Relaxed structures from a DFT study of these cases:
- bis(ethylcyclopentadienyl)ruthenium adsorbed on a full inhibitor layer of CF3COOH (bound by CF3COOH + OH* → C2O2F3* + H2O; 3.4 per nm²) on amorphous SiO2 with 4.1 OH per nm²
- the reaction [C2F3O2]* + Ru(EtCp)2 → EtCp* + [C2F3O2]Ru(EtCp) (Ru(EtCp)2 = bis(ethylcyclopentadienyl)ruthenium) at a full inhibitor layer of CF3COOH (bound by CF3COOH + OH* → C2O2F3* + H2O; 3.4 per nm²) on amorphous SiO2 with 4.1 OH per nm²
- the reaction O-H* + Ru(EtCp)2 → O-Ru(EtCp)* + EtCpH (Ru(EtCp)2 = bis(ethylcyclopentadienyl)ruthenium) at a full inhibitor layer of CF3COOH (bound by CF3COOH + OH* → C2O2F3* + H2O; 3.4 per nm²) on amorphous SiO2 with 4.1 OH per nm²
- bis(ethylcyclopentadienyl)ruthenium adsorbed on a full inhibitor layer of CF3COOH (bound by CF3COOH + OH* → C2O2F3* + H2O; 3.4 per nm²), less one molecule per cell, on amorphous SiO2 with 4.1 OH per nm²
- the reaction [C2F3O2]* + Ru(EtCp)2 → EtCp* + [C2F3O2]Ru(EtCp) (Ru(EtCp)2 = bis(ethylcyclopentadienyl)ruthenium) at a full inhibitor layer of CF3COOH (bound by CF3COOH + OH* → C2O2F3* + H2O; 3.4 per nm²), less one molecule per cell, on amorphous SiO2 with 4.1 OH per nm²
- the reaction O-H* + Ru(EtCp)2 → O-Ru(EtCp)* + EtCpH (Ru(EtCp)2 = bis(ethylcyclopentadienyl)ruthenium) at a full inhibitor layer of CF3COOH (bound by CF3COOH + OH* → C2O2F3* + H2O; 3.4 per nm²), less one molecule per cell, on amorphous SiO2 with 4.1 OH per nm²

They can include metastable forms and reference structures, such as a clean host or a free molecule. Learned potentials proposed many of the starting structures, and made any amorphous part.

A slab (C24F15H25O65RuSi29), relaxed in r2SCAN+rVV10 with the first 34 atoms held:
159
Lattice="12.0481 0 0 -0.1842 12.0409 0 0 0 30" pbc="T T F"
H 6.495 8.504 6
H 1.397 2.37 6.221
H 5.891 4.253 6.189
H 11.44 11.547 6.236
O 0.269 11.591 6.618
O 0.771 2.226 6.933
O 8.161 3.645 7.092
H 10.633 4.226 7.212
Si 6.606 3.958 7.436
Si 6.571 8.685 7.449
Si 0.771 0.764 7.654
O 7.192 10.182 7.744
H 2.94 4.14 7.884
Si 9.444 3.98 8.027
O 5.941 2.668 8.148
O 7.549 7.546 8.092
O 5.076 8.57 8.086
O 2.237 0.405 8.21
O 6.488 5.182 8.481
O 9.145 0.083 8.704
O 11.695 0.874 8.784
O 9.067 5.368 8.81
O 3.884 10.753 8.875
O 9.703 2.679 8.951
Si 7.654 6.183 8.968
Si 7.948 10.878 9.001
Si 3.326 0.06 9.346
Si 10.2 1.178 9.301
Si 4.285 9.267 9.312
O 8.806 9.659 9.647
O 2.968 8.441 9.835
O 6.863 11.426 10.101
O 5.329 9.28 10.562
O 2.308 11.819 10.685
Si 3.012 4.308 9.322
O 3.074 5.903 9.42
O 4.477 1.157 9.656
Si 5.351 2.515 9.661
O 4.362 3.733 9.991
O 1.783 3.655 10.153
O 7.351 6.419 10.54
Si 2.859 7.014 10.54
O 6.504 2.641 10.807
O 10.29 1.087 10.91
O 1.369 6.775 11.14
Si 9.195 9.47 11.217
O 11.712 3.249 11.529
O 10.673 10.028 11.47
O 4.11 7.027 11.582
O 9.011 3.193 11.705
Si 1.279 3.339 11.663
Si 7.106 11.479 11.707
O 9 7.968 11.755
Si 10.413 2.38 11.889
Si 4.968 8.387 11.919
Si 7.578 2.486 12.002
Si 7.693 7.027 12
Si 1.972 0.314 12.116
O 7.842 0.89 12.139
O 8.206 10.39 12.093
O 1.974 1.958 12.195
O 0.248 11.919 12.26
O 6.397 7.901 12.514
O 1.588 4.637 12.627
Si 1.053 6.187 12.612
O 5.867 11.145 12.695
Si 11.376 10.704 12.757
O 3.986 9.23 12.886
O 8.048 5.911 13.114
O 11.558 6.262 13.143
O 2.695 11.57 13.197
O 0.213 9.503 13.35
O 10.6 1.914 13.423
O 7.172 2.95 13.514
O 1.785 7.258 13.589
O 10.268 11.335 13.802
Si 3.307 10.262 13.944
F 5.548 5.225 13.961
Si 1.076 8.539 14.315
Si 5.815 11.373 14.306
Si 10.165 0.756 14.438
O 6.098 0.895 14.551
Si 8.277 5.924 14.75
F 3.798 6.25 14.689
Si 11.235 6.565 14.727
Si 7.268 1.961 14.794
F 0.753 2.921 14.826
O 2.258 9.461 14.883
O 4.461 10.812 14.915
O 8.674 1.14 14.954
C 5.041 5.924 14.985
O 9.686 6.736 14.964
O 7.111 10.587 15.029
O 0.795 12.026 15.142
O 7.168 7.098 15.249
F 2.758 3.58 15.296
C 5.865 7.198 15.321
O -0.017 7.859 15.304
O 11.864 5.217 15.48
O 8.238 4.636 15.63
C 1.505 3.55 15.738
O 5.285 8.19 15.667
O 11.058 0.811 15.849
C 0.211 0.277 16.012
C 1.008 4.99 16.031
F 5.012 5.1 16.054
F 9.109 9.258 16.126
O 6.887 2.532 16.268
H 10.759 3.375 16.256
C 7.243 10.768 16.339
F 4.377 1.686 16.604
O 1.658 5.733 16.701
F 1.467 2.822 16.866
C 8.506 10.119 16.936
O 6.533 11.434 17.041
H 8.588 7.092 17.23
F 9.377 11.113 17.21
H 9.076 1.583 17.331
C 6.232 3.039 17.263
C 10.457 3.345 17.289
C 0.373 12.008 17.488
C 4.885 2.372 17.619
F 1.856 0.154 17.703
F 0.093 10.712 17.71
C 9.527 2.42 17.833
H 5.915 6.213 17.789
Ru 8.768 4.449 17.885
F 4.004 3.291 18.011
O 6.654 3.912 17.995
C 8.08 6.578 18.031
H 6.355 7.873 18.102
F 8.214 9.519 18.087
H 11.58 5.063 18.236
C 10.84 4.281 18.306
C 6.62 6.836 18.34
F 11.914 0.703 18.357
F 5.092 1.53 18.645
H 3.925 5.823 19.04
C 9.282 2.782 19.194
C 8.718 6.285 19.239
H 9.768 6.475 19.423
H 7.625 1.507 19.5
C 10.103 3.909 19.49
C 6.511 6.588 19.819
C 8.371 2.029 20.107
C 4.169 5.685 20.094
H 4.525 4.662 20.223
C 7.724 6.268 20.31
H 10.156 4.402 20.448
H 4.823 7.704 20.436
H 8.969 1.238 20.577
C 5.225 6.691 20.562
H 7.07 3.644 20.721
H 3.248 5.803 20.668
C 7.683 2.865 21.176
H 7.941 6.042 21.346
H 5.417 6.559 21.63
H 7.042 2.237 21.796
H 8.408 3.349 21.834

A slab (C17F15H15O65RuSi29), relaxed in r2SCAN+rVV10 with the first 34 atoms held:
142
Lattice="12.0481 0 0 -0.1842 12.0409 0 0 0 30" pbc="T T F"
H 6.495 8.504 6
H 1.397 2.37 6.221
H 5.891 4.253 6.189
H 11.44 11.547 6.236
O 0.269 11.591 6.618
O 0.771 2.226 6.933
O 8.161 3.645 7.092
H 10.633 4.226 7.212
Si 6.606 3.958 7.436
Si 6.571 8.685 7.449
Si 0.771 0.764 7.654
O 7.192 10.182 7.744
H 2.94 4.14 7.884
Si 9.444 3.98 8.027
O 5.941 2.668 8.148
O 7.549 7.546 8.092
O 5.076 8.57 8.086
O 2.237 0.405 8.21
O 6.488 5.182 8.481
O 9.145 0.083 8.704
O 11.695 0.874 8.784
O 9.067 5.368 8.81
O 3.884 10.753 8.875
O 9.703 2.679 8.951
Si 7.654 6.183 8.968
Si 7.948 10.878 9.001
Si 3.326 0.06 9.346
Si 10.2 1.178 9.301
Si 4.285 9.267 9.312
O 8.806 9.659 9.647
O 2.968 8.441 9.835
O 6.863 11.426 10.101
O 5.329 9.28 10.562
O 2.308 11.819 10.685
Si 3 4.296 9.322
O 3.024 5.891 9.437
O 4.476 1.16 9.66
Si 5.352 2.52 9.665
O 4.362 3.74 9.988
O 1.778 3.601 10.132
O 7.319 6.434 10.529
Si 2.857 7.017 10.55
O 6.5 2.654 10.822
O 10.285 1.072 10.908
O 1.388 6.811 11.201
Si 9.213 9.463 11.213
O 11.708 3.231 11.526
O 10.7 9.99 11.479
Si 1.276 3.311 11.648
O 4.128 7.017 11.568
O 8.983 7.961 11.743
Si 7.111 11.453 11.711
O 9.012 3.168 11.754
Si 10.418 2.351 11.903
Si 4.946 8.398 11.912
Si 7.568 2.468 12.023
Si 7.64 7.068 11.978
Si 1.995 0.299 12.131
O 7.815 0.874 12.135
O 8.253 10.408 12.091
O 1.968 1.938 12.202
O 0.289 11.862 12.291
O 6.388 7.981 12.501
O 1.616 4.606 12.592
Si 1.096 6.152 12.648
O 5.912 11.079 12.739
O 3.917 9.234 12.833
Si 11.432 10.63 12.771
O 7.886 5.953 13.118
O 11.596 6.232 13.151
O 2.735 11.596 13.237
O 0.285 9.403 13.292
O 10.651 1.845 13.413
O 7.162 2.871 13.559
O 1.852 7.158 13.68
Si 3.307 10.248 13.944
O 10.377 11.259 13.867
Si 1.116 8.475 14.324
Si 5.881 11.242 14.362
Si 10.247 0.698 14.455
O 6.143 0.764 14.665
Si 8.199 6.145 14.715
Si 11.162 6.599 14.689
Si 7.33 1.824 14.79
O 9.625 6.936 14.761
O 8.725 1.01 14.896
F 0.755 3.076 14.893
O 2.263 9.444 14.889
O 4.515 10.654 14.926
F 4.183 7.147 15.023
O 7.155 10.43 15.086
O 7.124 7.317 15.222
F 5.306 5.318 15.292
O -0.01 7.829 15.299
O 0.838 12.015 15.327
F 2.566 4.173 15.363
O 11.559 5.238 15.55
O 8.18 4.894 15.649
C 1.381 3.782 15.842
O 11.097 0.915 15.872
F 4.321 2.298 15.93
C 4.976 6.48 15.882
C 0.242 0.399 16.132
C 6.201 7.385 16.157
O 7.153 2.504 16.274
C 0.608 5.043 16.282
F 9.012 8.945 16.443
C 7.264 10.62 16.413
F 1.576 2.972 16.887
F 9.51 11.002 16.869
C 6.262 3.107 17.016
F 4.288 6.219 16.981
C 8.56 10.049 17.018
C 4.862 2.482 17.138
O 6.185 8.176 17.058
O 6.523 11.277 17.081
O 1.02 5.722 17.169
H 10.631 6.889 17.632
C 0.534 0.321 17.65
O 6.536 4.075 17.699
Ru 8.455 4.946 17.711
F 4.944 1.301 17.751
F 4.078 3.282 17.85
F 1.835 0.459 17.883
F -0.028 11.151 18.086
F 11.915 1.244 18.347
C 10.032 6.266 18.277
F 8.406 9.839 18.319
H 11.182 4.347 18.392
C 10.332 4.94 18.693
H 8.252 7.555 18.749
C 8.784 6.629 18.896
H 5.656 6.118 19.138
C 9.306 4.501 19.599
C 8.352 5.55 19.747
H 9.25 3.529 20.067
C 5.994 6.407 20.133
H 6.297 7.454 20.092
C 7.131 5.511 20.608
H 6.789 4.474 20.68
H 5.143 6.335 20.811
H 7.429 5.802 21.623

A slab (C10F15H7O65Si29), relaxed in r2SCAN+rVV10 with the first 34 atoms held:
126
Lattice="12.0481 0 0 -0.1842 12.0409 0 0 0 27.5" pbc="T T F"
H 6.495 8.504 6
H 1.397 2.37 6.221
H 5.891 4.253 6.189
H 11.44 11.547 6.235
O 0.269 11.591 6.618
O 0.771 2.226 6.933
O 8.161 3.645 7.092
H 10.633 4.226 7.212
Si 6.606 3.958 7.436
Si 6.571 8.685 7.449
Si 0.771 0.764 7.654
O 7.192 10.182 7.743
H 2.94 4.14 7.884
Si 9.444 3.98 8.027
O 5.941 2.668 8.148
O 7.549 7.546 8.092
O 5.076 8.57 8.086
O 2.237 0.405 8.21
O 6.488 5.182 8.481
O 9.145 0.083 8.704
O 11.695 0.874 8.784
O 9.067 5.368 8.81
O 3.884 10.753 8.875
O 9.703 2.679 8.951
Si 7.654 6.183 8.968
Si 7.948 10.878 9
Si 3.326 0.06 9.347
Si 10.2 1.178 9.301
Si 4.285 9.267 9.312
O 8.806 9.659 9.647
O 2.968 8.441 9.835
O 6.863 11.426 10.101
O 5.329 9.28 10.562
O 2.308 11.819 10.685
Si 2.994 4.299 9.332
O 2.995 5.893 9.47
O 4.472 1.164 9.658
Si 5.348 2.523 9.656
O 4.365 3.748 9.985
O 1.785 3.597 10.155
O 7.311 6.459 10.518
Si 2.853 7.027 10.582
O 6.528 2.657 10.771
O 10.317 1.091 10.908
Si 9.217 9.468 11.207
O 1.411 6.814 11.295
O 10.715 9.971 11.443
O 11.727 3.258 11.569
O 4.14 7.034 11.58
Si 1.298 3.311 11.679
O 9.01 7.963 11.74
Si 7.117 11.471 11.711
O 9.035 3.167 11.767
Si 10.446 2.355 11.928
Si 4.973 8.401 11.927
Si 7.582 2.469 11.976
Si 7.668 7.078 11.959
Si 2.001 0.293 12.134
O 7.869 0.884 12.08
O 8.232 10.39 12.087
O 1.973 1.928 12.218
O 0.303 11.835 12.277
O 6.417 7.964 12.517
O 1.681 4.585 12.639
Si 1.157 6.126 12.744
Si 11.449 10.598 12.737
O 5.911 11.195 12.763
O 3.98 9.246 12.878
O 7.985 5.91 13.021
O 2.745 11.592 13.232
O 11.67 6.153 13.303
O 0.306 9.378 13.279
O 10.719 1.804 13.423
O 7.054 2.863 13.469
O 1.904 7.156 13.767
O 10.353 11.217 13.786
F 5.132 5.432 14.019
Si 3.331 10.267 13.963
Si 10.211 0.639 14.399
Si 1.133 8.488 14.353
Si 5.866 11.356 14.388
Si 8.542 5.634 14.502
O 9.202 4.168 14.562
Si 7.33 1.896 14.749
O 6.102 0.864 14.773
O 8.677 0.997 14.757
Si 11.262 6.545 14.845
O 9.671 6.725 14.923
O 2.273 9.475 14.902
O 4.514 10.73 14.952
F 4.982 7.325 15.079
O 7.122 10.481 15.056
C 4.998 5.99 15.233
O 0.963 0.182 15.292
O -0.009 7.879 15.335
H 9.487 3.854 15.448
F 1.639 3.354 15.511
O 7.364 5.837 15.614
F 3.839 5.609 15.749
O 11.739 5.262 15.78
O 10.903 0.667 15.91
F 9.548 9.566 15.969
C 0.112 0.297 16.129
C 6.174 5.578 16.149
O 7.207 2.71 16.175
C 7.475 10.659 16.339
C 1.214 3.732 16.729
C 0.694 5.186 16.679
F 7.905 8.372 16.747
C 8.484 9.58 16.787
O 9.232 3.201 17.033
F 0.219 2.901 17.09
O 7.092 11.524 17.067
C 8.072 2.908 17.164
O 6.007 5.121 17.234
O 1.141 6.066 17.337
F 2.206 3.609 17.588
C 0.182 11.964 17.606
F 0.076 10.627 17.698
F 1.595 0.279 17.966
F 8.902 9.817 18.019
F 11.536 0.474 18.437
F 6.163 2.507 18.555
C 7.472 2.711 18.578
F 8.068 1.643 19.122
F 7.745 3.775 19.328

A slab (C24F15H25O65RuSi29), relaxed in r2SCAN+rVV10 with the first 34 atoms held:
159
Lattice="12.0481 0 0 -0.1842 12.0409 0 0 0 30" pbc="T T F"
H 6.495 8.504 6
H 1.397 2.37 6.221
H 5.891 4.253 6.189
H 11.44 11.547 6.236
O 0.269 11.591 6.618
O 0.771 2.226 6.933
O 8.161 3.645 7.092
H 10.633 4.226 7.212
Si 6.606 3.958 7.436
Si 6.571 8.685 7.449
Si 0.771 0.764 7.654
O 7.192 10.182 7.744
H 2.94 4.14 7.884
Si 9.444 3.98 8.027
O 5.941 2.668 8.148
O 7.549 7.546 8.092
O 5.076 8.57 8.086
O 2.237 0.405 8.21
O 6.488 5.182 8.481
O 9.145 0.083 8.704
O 11.695 0.874 8.784
O 9.067 5.368 8.81
O 3.884 10.753 8.875
O 9.703 2.679 8.951
Si 7.654 6.183 8.968
Si 7.948 10.878 9.001
Si 3.326 0.06 9.346
Si 10.2 1.178 9.301
Si 4.285 9.267 9.312
O 8.806 9.659 9.647
O 2.968 8.441 9.835
O 6.863 11.426 10.101
O 5.329 9.28 10.562
O 2.308 11.819 10.685
Si 2.98 4.295 9.332
O 2.898 5.881 9.534
O 4.467 1.172 9.663
Si 5.342 2.533 9.653
O 4.37 3.769 9.977
O 1.792 3.499 10.099
O 7.33 6.442 10.524
Si 2.799 7.041 10.63
O 6.541 2.656 10.754
O 10.35 1.116 10.909
Si 9.232 9.482 11.207
O 1.385 6.824 11.421
O 10.724 9.995 11.47
O 11.776 3.293 11.605
O 4.13 7.044 11.582
O 9.064 3.195 11.736
Si 1.356 3.303 11.653
O 9.04 7.969 11.72
Si 7.136 11.491 11.705
Si 10.481 2.392 11.916
Si 7.614 2.49 11.944
Si 7.696 7.093 11.947
Si 4.985 8.398 11.918
Si 2.026 0.291 12.142
O 7.902 0.903 12.083
O 8.242 10.403 12.085
O 2.001 1.918 12.219
O 0.337 11.821 12.341
O 1.873 4.578 12.528
O 6.453 7.997 12.469
O 5.922 11.235 12.749
Si 11.45 10.6 12.781
Si 1.3 6.064 12.893
O 4.036 9.246 12.912
O 8.001 5.952 13.046
O 2.806 11.607 13.221
O 10.71 1.843 13.418
O 7.091 2.915 13.43
O 0.273 9.374 13.359
O -0.036 5.785 13.794
O 2.04 7.234 13.765
O 10.349 11.268 13.812
Si 3.381 10.29 13.965
F 5.286 6.376 14.245
Si 10.208 0.7 14.411
Si 1.194 8.494 14.379
Si 5.891 11.403 14.37
Si 8.714 5.731 14.468
O 9.3 4.226 14.578
Si 7.321 1.975 14.726
O 9.868 6.814 14.741
O 6.127 0.909 14.751
O 8.7 1.117 14.848
F 3.621 4.567 14.799
O 2.3 9.544 14.911
F 1.694 3.597 15.046
O 7.201 10.579 15.012
O 4.56 10.761 14.96
O 1.079 0.524 15.244
Si 11.415 6.444 15.202
F 6.035 8.14 15.259
C 5.494 6.922 15.445
O 0.156 7.859 15.422
H 9.423 3.897 15.489
C 2.838 3.926 15.689
O 7.636 5.881 15.712
F 9.443 9.482 15.828
O 10.972 0.691 15.898
C 0.202 0.337 16.034
F 3.45 2.788 16.012
O 7.05 2.844 16.107
F 4.329 7.08 16.055
C 6.455 6.045 16.272
C 7.405 10.632 16.33
O 1.771 5.796 16.719
C 8.546 9.696 16.787
H 0.644 3.361 16.89
C 2.564 4.809 16.942
H 9.995 5.47 16.893
C 11.052 5.782 16.96
F 0.003 10.269 17.023
O 6.798 11.298 17.117
C 7.798 3.066 17.169
O 8.973 3.33 17.156
F 8.033 8.51 17.161
O 6.146 5.591 17.334
C 0.254 11.559 17.321
H 10.809 8.031 17.387
H 11.157 2.869 17.512
H 2.672 8.985 17.643
F 1.517 11.652 17.721
C 0.016 3.424 17.777
C 11.128 7.076 17.771
F 9.168 10.223 17.841
O 3.107 4.466 17.976
C 11.658 4.836 18.001
F 11.499 11.912 18.325
F 5.733 2.917 18.372
H 4.07 6.794 18.428
C 7.046 2.884 18.508
C 2.492 8.394 18.529
Ru 1.084 6.773 18.579
H 1.184 1.849 18.7
F 7.4 1.676 18.986
C 0.69 2.776 18.982
C 3.258 7.253 18.969
C 11.106 6.76 19.151
C 11.481 5.381 19.269
H 1.461 3.433 19.381
F 7.435 3.806 19.387
C 1.484 8.63 19.51
H 0.761 9.432 19.506
H 4.806 4.944 19.67
H -0.031 2.544 19.768
H 10.792 7.402 19.96
H 11.63 4.847 20.195
C 2.742 6.774 20.187
C 1.607 7.597 20.501
C 4.708 5.274 20.701
H 2.629 4.758 20.859
H 5.369 6.13 20.854
C 3.262 5.637 21.011
H 5.046 4.464 21.349
H 0.99 7.491 21.381
H 3.155 5.911 22.066

A slab (C15F12H16O63Si29), relaxed in r2SCAN+rVV10 with the first 34 atoms held:
135
Lattice="12.0481 0 0 -0.1842 12.0409 0 0 0 30" pbc="T T F"
H 6.495 8.504 6
H 1.397 2.37 6.221
H 5.891 4.253 6.189
H 11.44 11.547 6.235
O 0.269 11.591 6.618
O 0.771 2.226 6.933
O 8.161 3.645 7.092
H 10.633 4.226 7.212
Si 6.606 3.958 7.436
Si 6.571 8.685 7.449
Si 0.771 0.764 7.654
O 7.192 10.182 7.744
H 2.94 4.14 7.884
Si 9.444 3.98 8.027
O 5.941 2.668 8.148
O 7.549 7.546 8.092
O 5.076 8.57 8.086
O 2.237 0.405 8.21
O 6.488 5.182 8.481
O 9.145 0.083 8.704
O 11.695 0.874 8.784
O 9.067 5.368 8.81
O 3.884 10.753 8.875
O 9.703 2.679 8.951
Si 7.654 6.183 8.968
Si 7.948 10.878 9.001
Si 3.326 0.06 9.346
Si 10.2 1.178 9.301
Si 4.285 9.267 9.312
O 8.806 9.659 9.647
O 2.968 8.441 9.835
O 6.863 11.426 10.101
O 5.329 9.28 10.562
O 2.308 11.819 10.685
Si 2.988 4.294 9.327
O 2.951 5.885 9.488
O 4.469 1.167 9.66
Si 5.343 2.527 9.654
O 4.365 3.757 9.982
O 1.787 3.541 10.116
O 7.305 6.461 10.511
Si 2.825 7.03 10.59
O 6.523 2.652 10.769
O 10.32 1.107 10.911
Si 9.224 9.488 11.21
O 1.38 6.826 11.308
O 10.708 10.011 11.489
Si 1.308 3.304 11.649
O 11.733 3.277 11.556
O 4.128 7.027 11.574
O 9.021 7.977 11.717
Si 7.118 11.479 11.712
O 9.021 3.188 11.764
Si 10.44 2.388 11.908
Si 7.69 7.082 11.94
Si 4.978 8.385 11.921
Si 7.574 2.475 11.978
Si 2.012 0.284 12.142
O 7.873 0.89 12.091
O 8.227 10.395 12.09
O 1.966 1.921 12.22
O 0.322 11.818 12.333
O 6.422 7.937 12.513
O 1.738 4.588 12.57
Si 1.176 6.115 12.766
Si 11.42 10.622 12.808
O 5.915 11.192 12.763
O 4.001 9.227 12.89
O 8.086 5.909 12.968
O 2.777 11.587 13.227
O 10.685 1.887 13.423
O 0.197 9.375 13.408
O 7.029 2.875 13.461
O 11.753 6.022 13.453
O 1.929 7.201 13.728
O 10.332 11.312 13.828
Si 3.348 10.255 13.963
Si 10.192 0.739 14.427
Si 1.124 8.472 14.393
Si 5.879 11.346 14.389
Si 8.511 5.807 14.514
O 6.104 0.855 14.764
O 8.666 1.093 14.835
Si 7.284 1.944 14.769
O 8.883 4.277 14.845
O 9.736 6.772 14.92
O 2.27 9.488 14.896
H 2.48 4.983 15.024
Si 11.334 6.431 15.013
O 4.533 10.71 14.954
H 1.562 3.503 15.119
O 7.174 10.508 15.054
O 7.122 6.382 15.249
O 1.011 0.338 15.316
O 0.096 7.79 15.439
H 9.155 4.02 15.747
C 2.066 4.258 15.735
F 4.476 6.569 15.731
H 3.918 3.138 15.788
O 10.954 0.905 15.897
H 11.229 4.149 15.877
C 0.189 0.651 16.129
F 9.659 9.994 16.099
O 7.002 2.735 16.198
C 11.663 5.079 16.26
C 7.379 10.641 16.373
C 3.227 3.615 16.485
C 6.701 6.223 16.489
C 1.061 4.919 16.619
F 5.508 8.277 16.569
C 5.346 6.95 16.678
F 8.288 8.5 16.866
C 8.584 9.81 16.875
H 3.785 4.356 17.056
O 6.732 11.318 17.116
H 2.877 2.858 17.187
O 8.981 3.059 17.231
C 7.788 2.913 17.254
O 7.25 5.614 17.363
C 11.034 5.622 17.508
C 0.494 0.833 17.631
H 9.98 5.831 17.628
F 1.761 0.539 17.891
C 1.234 5.403 17.876
F 4.83 6.68 17.868
F 0.26 2.101 17.987
F 8.89 10.162 18.113
F 11.754 0.033 18.358
F 5.758 3.329 18.445
H 2.169 5.426 18.418
C -0.032 5.846 18.411
C 7 2.865 18.583
F 6.931 1.584 18.97
H 11.878 6.272 19.395
F 7.627 3.561 19.519

A molecule (C9F3H9O2Ru), relaxed in r2SCAN+rVV10:
24
C9F3H9O2Ru
O -1.574 -1.771 -0.152
C -1.286 -1.532 -1.299
O -0.813 -0.424 -1.795
C -1.443 -2.611 -2.399
F -1.991 -3.727 -1.923
F -2.212 -2.167 -3.407
F -0.239 -2.928 -2.913
Ru -0.223 1.198 -0.833
C -0.953 1.529 1.075
C 0.37 0.962 1.146
C 0.735 -0.335 1.786
C 1.847 -1.088 1.066
C 1.253 1.9 0.491
C 0.497 3.026 0.055
C -0.867 2.791 0.391
H -1.853 1.058 1.443
H 1.036 -0.13 2.821
H -0.162 -0.955 1.83
H 2.779 -0.52 1.049
H 1.56 -1.3 0.034
H 2.047 -2.038 1.561
H 2.31 1.756 0.326
H 0.878 3.872 -0.497
H -1.697 3.436 0.146

A molecule (C9F3H9O2Ru), relaxed in r2SCAN+rVV10:
24
C9F3H9O2Ru
O -1.987 1.077 -1.098
C -1.501 0.393 -2.034
O -0.312 -0.021 -2.024
C -2.397 0.002 -3.225
F -3.464 0.794 -3.322
F -1.72 0.059 -4.375
F -2.827 -1.261 -3.057
Ru -0.036 1.014 -0.129
C -0.136 1.028 1.958
C 0.754 -0.017 1.495
C 0.575 -1.478 1.736
C 1.156 -2.361 0.638
C 1.829 0.624 0.787
C 1.571 2.025 0.773
C 0.367 2.283 1.516
H -1.054 0.865 2.504
H 1.039 -1.727 2.699
H -0.494 -1.678 1.855
H 2.24 -2.255 0.574
H 0.733 -2.098 -0.333
H 0.939 -3.411 0.835
H 2.649 0.128 0.291
H 2.165 2.769 0.263
H -0.09 3.247 1.673

A slab (C22F12H26O64RuSi29), relaxed in r2SCAN+rVV10 with the first 34 atoms held:
154
Lattice="12.0481 0 0 -0.1842 12.0409 0 0 0 30" pbc="T T F"
H 6.495 8.504 6
H 1.397 2.37 6.221
H 5.891 4.253 6.189
H 11.44 11.547 6.236
O 0.269 11.591 6.618
O 0.771 2.226 6.933
O 8.161 3.645 7.092
H 10.633 4.226 7.212
Si 6.606 3.958 7.436
Si 6.571 8.685 7.449
Si 0.771 0.764 7.654
O 7.192 10.182 7.744
H 2.94 4.14 7.884
Si 9.444 3.98 8.027
O 5.941 2.668 8.148
O 7.549 7.546 8.092
O 5.076 8.57 8.086
O 2.237 0.405 8.21
O 6.488 5.182 8.481
O 9.145 0.083 8.704
O 11.695 0.874 8.784
O 9.067 5.368 8.81
O 3.884 10.753 8.875
O 9.703 2.679 8.951
Si 7.654 6.183 8.968
Si 7.948 10.878 9.001
Si 3.326 0.06 9.346
Si 10.2 1.178 9.301
Si 4.285 9.267 9.312
O 8.806 9.659 9.647
O 2.968 8.441 9.835
O 6.863 11.426 10.101
O 5.329 9.28 10.562
O 2.308 11.819 10.685
Si 3.01 4.303 9.334
O 3.001 5.898 9.478
O 4.469 1.166 9.66
Si 5.36 2.517 9.665
O 4.385 3.753 9.985
O 1.806 3.598 10.162
O 7.311 6.463 10.514
Si 2.841 7.027 10.594
O 6.528 2.618 10.805
O 10.353 1.105 10.899
Si 9.202 9.486 11.212
O 1.413 6.773 11.33
O 10.689 10.024 11.46
O 11.746 3.296 11.581
O 4.133 7.042 11.589
O 9.046 3.18 11.747
Si 1.32 3.328 11.687
O 9.029 7.97 11.729
Si 7.105 11.49 11.714
Si 10.463 2.378 11.906
Si 7.687 7.087 11.943
Si 4.98 8.401 11.923
Si 7.615 2.443 11.993
Si 2.017 0.299 12.136
O 7.957 0.867 12.082
O 8.172 10.357 12.087
O 1.972 1.929 12.22
O 0.328 11.831 12.369
O 6.422 7.945 12.513
O 1.752 4.572 12.662
O 5.862 11.336 12.738
Si 1.233 6.112 12.818
Si 11.433 10.599 12.77
O 4.022 9.266 12.89
O 8.036 5.916 12.992
O 2.776 11.638 13.248
O 0.272 9.358 13.289
O 10.723 1.788 13.376
O 7.135 2.818 13.508
O 11.788 6.062 13.489
O 1.983 7.24 13.727
O 10.343 11.208 13.835
Si 3.394 10.313 13.962
Si 1.183 8.524 14.343
Si 10.286 0.662 14.421
Si 5.968 11.334 14.396
O 9.332 4.211 14.528
Si 8.643 5.657 14.453
F 4.574 5.69 14.579
Si 7.424 1.903 14.825
O 6.254 0.817 14.913
O 8.82 1.086 14.932
O 9.704 6.803 14.889
O 2.287 9.559 14.881
O 7.244 10.517 14.917
O 4.571 10.764 14.949
Si 11.303 6.594 14.96
H 7.158 9.565 15.065
H 9.756 3.916 15.354
O 6.698 7.824 15.437
O 0.103 7.904 15.384
O 7.31 5.658 15.47
C 6.446 6.658 15.565
O 11.344 0.688 15.709
O -0.036 2.843 15.744
C 4.997 6.154 15.768
H 9.423 9.691 15.918
O 1.716 5.333 15.994
C 0.074 1.698 16.072
F 4.21 7.153 16.145
O 7.216 2.812 16.2
O 11.528 5.526 16.216
F 1.839 0.156 16.42
C 0.716 5.246 16.644
F 4.924 5.17 16.659
C 9.771 9.371 16.889
C 1.208 1.193 16.994
C 8.053 3.209 17.141
O 9.25 3.29 17.062
H 11.738 10.422 17.097
F 2.091 2.157 17.214
H 7.672 0.208 17.455
H 6.193 9.729 17.458
C 10.995 9.759 17.514
H 8.139 8.006 17.605
H 5.294 11.244 17.563
C 9.095 8.479 17.779
C 0.712 4.898 18.149
H 4.557 9.756 18.135
C 5.499 10.303 18.076
F 0.708 0.783 18.164
H 10.044 1.215 18.312
C 8.135 0.034 18.417
C 7.323 3.672 18.426
F 11.951 3.872 18.43
F 7.2 5.014 18.378
F 6.111 3.141 18.546
F 1.937 4.609 18.566
Ru 9.325 10.42 18.735
F 0.274 5.97 18.831
C 11.071 9.107 18.781
C 9.399 0.543 18.857
C 9.892 8.31 18.956
C 7.417 11.231 19.446
F 8.044 3.365 19.497
H 11.878 9.204 19.491
C 6.085 10.547 19.459
H 9.834 6.368 19.799
H 6.184 9.601 20.001
H 5.387 11.159 20.043
C 9.572 7.392 20.094
C 9.651 0.021 20.162
H 8.488 7.393 20.249
C 8.363 11.229 20.52
H 10.521 0.225 20.766
H 11.37 7.643 21.282
C 10.288 7.74 21.391
H 8.247 10.692 21.45
H 10.072 8.769 21.685
H 9.977 7.076 22.198
